Relaxed surfaces of NiGa2 (Pmm2)

Miller indices refer to the conventional cell with roughly a = 7.8 Å, b = 17.3 Å, c = 7.8 Å. A slab's termination, or an adsorbate's site, needn't be the most stable one. Unless it was free, the lattice is the bulk crystal's, which may come from another functional.

A (010) slab (48 Ga and 24 Ni atoms), relaxed in r2SCAN with the first 36 atoms held:
72
Lattice="7.7899 0 0 0 7.8149 0 0 0 30.0065" pbc="T T F"
Ga 3.907 0 11.286
Ga 1.962 1.952 11.27
Ga 5.842 1.956 11.297
Ga 0.013 3.907 11.266
Ga 1.962 5.863 11.27
Ga 5.842 5.859 11.297
Ga 3.896 3.907 11.502
Ni 1.846 0 12.725
Ni 5.953 0 12.727
Ni 0.023 1.864 12.7
Ni 0.023 5.951 12.7
Ga 3.918 3.907 13.93
Ga 3.823 0 14.066
Ga 1.941 1.964 14.176
Ga 5.889 1.999 14.153
Ga 0.028 3.907 14.171
Ga 5.889 5.816 14.153
Ga 1.941 5.851 14.176
Ga 0.032 0 14.37
Ni 5.642 0 15.606
Ni 3.913 2.037 15.606
Ni 2.098 3.907 15.606
Ni 5.747 3.907 15.606
Ni 3.913 5.778 15.606
Ga 0.032 0 16.841
Ga 1.941 1.964 17.036
Ga 0.028 3.907 17.041
Ga 1.941 5.851 17.036
Ga 3.823 0 17.145
Ga 5.889 1.999 17.059
Ga 5.889 5.816 17.059
Ga 3.918 3.907 17.282
Ni 1.846 0 18.487
Ni 5.953 0 18.485
Ni 0.023 1.864 18.512
Ni 0.023 5.951 18.512
Ni 1.721 0 7.311
Ni 0.005 1.839 7.27
Ni 0.005 5.976 7.27
Ga 2.126 2.156 8.114
Ga 3.979 3.907 8.096
Ga 2.126 5.659 8.114
Ga 5.734 2.019 8.246
Ga 5.734 5.796 8.246
Ga 7.767 3.907 8.517
Ga 3.751 0 8.608
Ga 7.584 0 8.641
Ni 3.916 2.053 9.86
Ni 2.102 3.907 9.856
Ni 5.721 3.907 9.935
Ni 3.916 5.762 9.86
Ga 7.774 0 11.087
Ga 3.889 3.907 19.742
Ga 3.907 0 19.857
Ga 5.839 1.956 19.911
Ga 0.023 3.907 19.853
Ga 5.839 5.859 19.911
Ga 1.948 1.949 19.962
Ga 1.948 5.866 19.962
Ga 0.001 0 20.22
Ni 3.904 2.039 21.397
Ni 2.056 3.907 21.435
Ni 5.764 3.907 21.368
Ni 3.904 5.776 21.397
Ga 3.908 0 22.578
Ga 0.003 3.907 22.591
Ga 0.014 0 22.791
Ga 1.839 1.834 22.788
Ga 5.977 1.844 22.756
Ga 1.839 5.981 22.788
Ga 5.977 5.971 22.756
Ga 3.933 3.907 23.015

A (010) slab (48 Ga and 24 Ni atoms), relaxed in r2SCAN with the first 41 atoms held:
72
Lattice="7.7899 0 0 0 7.8149 0 0 0 31.6262" pbc="T T F"
Ni 1.846 0 11.519
Ni 5.953 0 11.522
Ni 0.023 1.864 11.495
Ni 0.023 5.951 11.495
Ga 3.918 3.907 12.725
Ga 3.823 0 12.861
Ga 5.889 1.999 12.947
Ga 5.889 5.816 12.947
Ga 1.941 1.964 12.97
Ga 0.028 3.907 12.966
Ga 1.941 5.851 12.97
Ga 0.032 0 13.165
Ni 5.642 0 14.401
Ni 3.913 2.037 14.401
Ni 2.098 3.907 14.401
Ni 5.747 3.907 14.401
Ni 3.913 5.778 14.401
Ga 0.032 0 15.636
Ga 1.941 1.964 15.831
Ga 0.028 3.907 15.835
Ga 1.941 5.851 15.831
Ga 3.823 0 15.94
Ga 5.889 1.999 15.854
Ga 5.889 5.816 15.854
Ga 3.918 3.907 16.076
Ni 1.846 0 17.282
Ni 5.953 0 17.279
Ni 0.023 1.864 17.306
Ni 0.023 5.951 17.306
Ga 3.896 3.907 18.505
Ga 3.907 0 18.72
Ga 1.962 1.952 18.737
Ga 5.842 1.956 18.709
Ga 0.013 3.907 18.74
Ga 1.962 5.863 18.737
Ga 5.842 5.859 18.709
Ga 0.015 0 18.956
Ni 5.738 3.907 20.124
Ni 3.905 2.035 20.181
Ni 2.06 3.907 20.167
Ni 3.905 5.78 20.181
Ga 3.901 3.907 7.177
Ga 7.719 3.907 7.343
Ga 3.387 0 7.407
Ga 6.182 1.374 7.547
Ga 1.249 1.592 7.543
Ga 1.249 6.223 7.543
Ga 6.182 6.441 7.547
Ni 3.92 1.989 8.568
Ni 1.985 3.907 8.563
Ni 5.768 3.907 8.633
Ni 3.92 5.826 8.568
Ga 0.009 0 9.673
Ga 3.913 0 10.138
Ga 1.99 1.979 10.085
Ga 5.808 1.989 10.137
Ga 0.004 3.907 10.144
Ga 1.99 5.836 10.085
Ga 5.808 5.826 10.137
Ga 3.87 3.907 10.253
Ga 3.73 0 21.449
Ga 7.652 0 21.358
Ga 7.757 3.907 21.493
Ga 5.722 1.996 21.802
Ga 5.722 5.819 21.802
Ga 2.111 2.133 21.924
Ga 3.956 3.907 21.867
Ga 2.111 5.682 21.924
Ni 1.709 0 22.809
Ni 7.768 1.869 22.805
Ni 7.768 5.945 22.805
Ga 7.408 0 24.164
